Relaxed structures: P63/mmc BN(0001) on I4/mmm Ba2ZrO4(001)

14 cells of BN(0001) on 4 of Ba2ZrO4(001), with [1-100] along [010]; the film is strained by −3.5% and −4.5% in the plane and −2.1% along its normal. The learned potential PET-MAD placed the film on the substrate, for up to three pairs of terminations. DFT then relaxed up to 6 Å on each side of the interface, with the rest of the substrate held and the rest of the film rigid, and the same atoms of each slab alone.

The interface (84 B, 24 Ba, 84 N, 48 O and 12 Zr atoms), relaxed in r2SCAN+rVV10:
252
Lattice="4.1816 0 0 0 16.7265 0 0 0 51.84" pbc="T T F"
O 4.17 0.004 6.76
O 4.17 4.186 6.76
O 4.17 8.367 6.76
O 4.17 12.549 6.76
Ba 2.094 2.093 6.878
Ba 2.094 6.275 6.878
Ba 2.094 10.457 6.878
Ba 2.094 14.638 6.878
Zr 4.179 0.002 8.824
O 4.175 2.093 8.829
O 2.086 4.179 8.827
Zr 4.179 4.184 8.824
O 4.175 6.275 8.829
O 2.086 8.36 8.827
Zr 4.179 8.366 8.824
O 4.175 10.456 8.829
O 2.086 12.542 8.827
Zr 4.179 12.547 8.824
O 4.175 14.638 8.829
O 2.086 16.724 8.827
Ba 2.088 2.091 10.832
Ba 2.088 6.273 10.832
Ba 2.088 10.454 10.832
Ba 2.088 14.636 10.832
O 4.176 0.008 10.974
O 4.176 4.19 10.974
O 4.176 8.371 10.974
O 4.176 12.553 10.974
O 2.091 2.091 13.437
O 2.091 6.272 13.437
O 2.091 10.454 13.437
O 2.091 14.636 13.437
Ba 0 0 13.573
Ba 0 4.182 13.573
Ba 0 8.363 13.573
Ba 0 12.545 13.573
O 2.091 0 15.556
O 0 2.091 15.556
Zr 2.091 2.091 15.556
O 2.091 4.182 15.556
O 0 6.272 15.556
Zr 2.091 6.272 15.556
O 2.091 8.363 15.556
O 0 10.454 15.556
Zr 2.091 10.454 15.556
O 2.091 12.545 15.556
O 0 14.636 15.556
Zr 2.091 14.636 15.556
Ba 0 0 17.538
Ba 0 4.182 17.538
Ba 0 8.363 17.538
Ba 0 12.545 17.538
O 2.091 2.091 17.674
O 2.091 6.272 17.674
O 2.091 10.454 17.674
O 2.091 14.636 17.674
O 0.008 8.335 20.134
O 4.123 12.562 20.103
O 4.165 0.042 20.156
O 4.181 4.177 20.174
Ba 2.09 2.109 20.294
Ba 2.094 6.258 20.287
Ba 2.089 10.451 20.256
Ba 2.085 14.668 20.268
O 4.178 10.459 22.23
O 2.059 12.559 22.215
Zr 4.167 12.568 22.23
O 4.168 14.655 22.246
O 2.081 0.022 22.299
Zr 4.179 0.017 22.299
O 4.178 2.103 22.331
Zr 0 4.191 22.326
O 2.091 4.186 22.323
O 0.004 6.275 22.3
Zr 0.007 8.357 22.269
O 2.099 8.363 22.264
Ba 2.117 10.478 24.115
Ba 2.126 14.647 24.227
Ba 2.099 2.098 24.275
Ba 2.08 6.305 24.281
O 0.021 8.366 24.337
O 4.051 12.561 24.278
O 4.181 4.195 24.397
O 4.142 16.708 24.37
B 0.672 11.174 27.006
N 3.451 11.163 27.015
N 1.368 12.417 26.982
B 2.773 12.414 27.011
N 1.36 9.926 27.092
B 2.766 9.934 27.202
B 0.672 13.638 27.216
N 3.451 13.652 27.203
B 0.663 8.703 27.347
N 3.447 8.722 27.458
N 1.36 14.839 27.565
B 2.766 14.816 27.642
N 1.355 7.495 27.677
B 2.759 7.528 27.782
B 0.669 15.961 28.113
B 0.668 6.364 28.211
N 3.445 6.365 28.226
N 3.448 15.945 28.164
N 1.356 0.364 28.64
B 2.761 0.365 28.646
N 1.354 5.226 28.721
B 2.759 5.214 28.701
B 0.667 1.552 29.017
N 3.444 1.542 29.064
B 0.667 4.024 29.052
N 3.445 4.032 29.099
N 1.354 2.785 29.219
B 2.758 2.787 29.177
N 2.53 10.749 30.243
N 0.438 12.006 30.23
B 1.125 10.757 30.291
B 3.215 11.999 30.282
N 0.442 9.532 30.535
N 2.529 13.227 30.511
B 3.217 9.54 30.558
B 1.123 13.215 30.551
B 1.126 8.376 31.009
N 2.531 8.372 30.993
N 0.436 14.374 31.006
B 3.212 14.373 31.014
N 0.44 7.241 31.525
B 3.216 7.234 31.506
B 1.121 15.501 31.542
N 2.526 15.494 31.557
B 1.125 6.066 31.946
N 2.531 6.077 31.971
N 0.435 16.648 32.031
B 3.212 16.661 32
B 1.122 1.14 32.306
N 2.526 1.135 32.334
N 0.438 4.864 32.273
B 3.214 4.859 32.25
B 3.212 2.379 32.436
B 1.122 3.623 32.412
N 2.527 3.626 32.427
N 0.435 2.377 32.452
B 0.479 0.004 35.445
N 3.272 0.003 35.444
N 1.181 1.198 35.444
B 2.57 1.198 35.445
B 0.479 2.393 35.445
N 3.272 2.393 35.444
N 1.181 3.588 35.444
B 2.57 3.588 35.445
B 0.479 4.783 35.445
N 3.272 4.782 35.444
N 1.181 5.977 35.444
B 2.57 5.978 35.445
B 0.479 7.172 35.445
N 3.272 7.172 35.444
N 1.181 8.367 35.444
B 2.57 8.367 35.445
B 0.479 9.562 35.445
N 3.272 9.561 35.444
N 1.181 10.756 35.444
B 2.57 10.757 35.445
B 0.479 11.951 35.445
N 3.272 11.951 35.444
N 1.181 13.146 35.444
B 2.57 13.146 35.445
B 0.479 14.341 35.445
N 3.272 14.34 35.444
N 1.181 15.535 35.444
B 2.57 15.535 35.445
N 0.477 0.004 38.609
B 3.269 0.005 38.61
B 1.178 1.199 38.61
N 2.568 1.199 38.609
N 0.477 2.394 38.609
B 3.269 2.394 38.61
B 1.178 3.589 38.61
N 2.568 3.589 38.609
N 0.477 4.783 38.609
B 3.269 4.784 38.61
B 1.178 5.978 38.61
N 2.568 5.978 38.609
N 0.477 7.173 38.609
B 3.269 7.173 38.61
B 1.178 8.368 38.61
N 2.568 8.368 38.609
N 0.477 9.562 38.609
B 3.269 9.563 38.61
B 1.178 10.757 38.61
N 2.568 10.757 38.609
N 0.477 11.952 38.609
B 3.269 11.952 38.61
B 1.178 13.147 38.61
N 2.568 13.147 38.609
N 0.477 14.341 38.609
B 3.269 14.342 38.61
B 1.178 15.536 38.61
N 2.568 15.536 38.609
N 1.181 1.167 41.851
B 2.57 1.167 41.85
B 0.479 2.362 41.85
N 3.271 2.362 41.851
N 1.181 3.556 41.851
B 2.57 3.556 41.85
B 0.479 4.751 41.85
N 3.271 4.751 41.851
N 1.181 5.946 41.851
B 2.57 5.946 41.85
B 0.479 7.141 41.85
N 3.271 7.141 41.851
N 1.181 8.335 41.851
B 2.57 8.335 41.85
B 0.479 9.53 41.85
N 3.271 9.53 41.851
N 1.181 10.725 41.851
B 2.57 10.725 41.85
B 0.479 11.92 41.85
N 3.271 11.92 41.851
N 1.181 13.114 41.851
B 2.57 13.114 41.85
B 0.479 14.309 41.85
N 3.271 14.309 41.851
N 1.181 15.504 41.851
B 2.57 15.504 41.85
B 0.479 16.699 41.85
N 3.271 16.699 41.851
N 0.473 0.002 45.121
B 3.264 0.002 45.127
B 1.174 1.196 45.127
N 2.563 1.196 45.121
N 0.473 2.391 45.121
B 3.264 2.391 45.127
B 1.174 3.586 45.127
N 2.563 3.586 45.121
N 0.473 4.781 45.121
B 3.264 4.781 45.127
B 1.174 5.976 45.127
N 2.563 5.976 45.121
N 0.473 7.17 45.121
B 3.264 7.17 45.127
B 1.174 8.365 45.127
N 2.563 8.365 45.121
N 0.473 9.56 45.121
B 3.264 9.56 45.127
B 1.174 10.755 45.127
N 2.563 10.755 45.121
N 0.473 11.949 45.121
B 3.264 11.949 45.127
B 1.174 13.144 45.127
N 2.563 13.144 45.121
N 0.473 14.339 45.121
B 3.264 14.339 45.127
B 1.174 15.533 45.127
N 2.563 15.533 45.121

The strained slab of P63/mmc BN(0001) alone (84 B and 84 N atoms), relaxed in r2SCAN+rVV10:
168
Lattice="4.1816 0 0 0 16.7265 0 0 0 32" pbc="T T F"
B 0.265 10.839 6.838
N 3.042 10.834 6.791
N 0.949 12.094 6.822
B 2.354 12.085 6.868
N 0.95 9.598 7.022
B 2.357 9.607 7.054
B 0.265 13.307 7.139
N 3.039 13.316 7.109
N 3.042 8.414 7.44
B 0.268 8.422 7.457
N 0.949 14.486 7.565
B 2.355 14.478 7.578
N 0.951 7.268 7.949
B 2.357 7.272 7.955
B 0.266 15.623 8.092
N 3.041 15.622 8.09
B 0.266 6.126 8.463
N 3.041 6.129 8.472
N 0.951 0.041 8.603
B 2.358 0.046 8.588
B 2.357 4.947 8.887
N 0.951 4.956 8.914
B 0.267 1.237 8.978
N 3.042 1.23 9.008
B 0.267 3.723 9.146
N 0.951 2.47 9.217
B 2.357 2.472 9.179
N 3.042 3.727 9.181
B 0.994 10.776 10.332
N 2.399 10.769 10.275
N 0.308 12.028 10.29
B 3.085 12.02 10.348
N 0.308 9.55 10.574
B 3.083 9.56 10.605
B 0.991 13.231 10.643
N 2.397 13.24 10.616
B 0.99 8.402 11.074
N 2.396 8.399 11.066
N 0.306 14.386 11.117
B 3.082 14.385 11.12
N 0.306 7.273 11.61
B 3.082 7.265 11.593
B 0.991 15.521 11.644
N 2.397 15.513 11.658
B 0.99 6.099 12.04
N 2.395 6.11 12.068
N 0.307 16.678 12.116
B 3.083 16.687 12.087
B 0.991 1.171 12.393
N 2.396 1.163 12.418
N 0.304 4.899 12.382
B 3.08 4.892 12.358
B 3.082 2.408 12.533
B 0.989 3.657 12.52
N 2.394 3.657 12.538
N 0.305 2.409 12.552
B 0.27 0.004 15.549
N 3.062 0.003 15.548
N 0.971 1.198 15.548
B 2.36 1.198 15.549
B 0.27 2.393 15.549
N 3.062 2.393 15.548
N 0.971 3.587 15.548
B 2.36 3.588 15.549
B 0.27 4.782 15.549
N 3.062 4.782 15.548
N 0.971 5.977 15.548
B 2.36 5.977 15.549
B 0.27 7.172 15.549
N 3.062 7.172 15.548
N 0.971 8.367 15.548
B 2.36 8.367 15.549
B 0.27 9.562 15.549
N 3.062 9.561 15.548
N 0.971 10.756 15.548
B 2.36 10.756 15.549
B 0.27 11.951 15.549
N 3.062 11.951 15.548
N 0.971 13.146 15.548
B 2.36 13.146 15.549
B 0.27 14.341 15.549
N 3.062 14.34 15.548
N 0.971 15.535 15.548
B 2.36 15.535 15.549
N 0.268 0.004 18.713
B 3.059 0.004 18.714
B 0.969 1.199 18.714
N 2.358 1.199 18.713
N 0.268 2.394 18.713
B 3.059 2.394 18.714
B 0.969 3.589 18.714
N 2.358 3.588 18.713
N 0.268 4.783 18.713
B 3.059 4.783 18.714
B 0.969 5.978 18.714
N 2.358 5.978 18.713
N 0.268 7.173 18.713
B 3.059 7.173 18.714
B 0.969 8.368 18.714
N 2.358 8.367 18.713
N 0.268 9.562 18.713
B 3.059 9.562 18.714
B 0.969 10.757 18.714
N 2.358 10.757 18.713
N 0.268 11.952 18.713
B 3.059 11.952 18.714
B 0.969 13.147 18.714
N 2.358 13.146 18.713
N 0.268 14.341 18.713
B 3.059 14.341 18.714
B 0.969 15.536 18.714
N 2.358 15.536 18.713
N 0.971 1.167 21.955
B 2.36 1.167 21.954
B 0.27 2.361 21.954
N 3.062 2.361 21.955
N 0.971 3.556 21.955
B 2.36 3.556 21.954
B 0.27 4.751 21.954
N 3.062 4.751 21.955
N 0.971 5.946 21.955
B 2.36 5.946 21.954
B 0.27 7.14 21.954
N 3.062 7.14 21.955
N 0.971 8.335 21.955
B 2.36 8.335 21.954
B 0.27 9.53 21.954
N 3.062 9.53 21.955
N 0.971 10.725 21.955
B 2.36 10.725 21.954
B 0.27 11.919 21.954
N 3.062 11.919 21.955
N 0.971 13.114 21.955
B 2.36 13.114 21.954
B 0.27 14.309 21.954
N 3.062 14.309 21.955
N 0.971 15.504 21.955
B 2.36 15.504 21.954
B 0.27 16.698 21.954
N 3.062 16.698 21.955
N 0.263 0.002 25.224
B 3.055 0.002 25.23
B 0.964 1.196 25.23
N 2.354 1.196 25.224
N 0.263 2.391 25.224
B 3.055 2.391 25.23
B 0.964 3.586 25.23
N 2.354 3.586 25.224
N 0.263 4.78 25.224
B 3.055 4.781 25.23
B 0.964 5.975 25.23
N 2.354 5.975 25.224
N 0.263 7.17 25.224
B 3.055 7.17 25.23
B 0.964 8.365 25.23
N 2.354 8.365 25.224
N 0.263 9.559 25.224
B 3.055 9.56 25.23
B 0.964 10.754 25.23
N 2.354 10.754 25.224
N 0.263 11.949 25.224
B 3.055 11.949 25.23
B 0.964 13.144 25.23
N 2.354 13.144 25.224
N 0.263 14.338 25.224
B 3.055 14.339 25.23
B 0.964 15.533 25.23
N 2.354 15.533 25.224
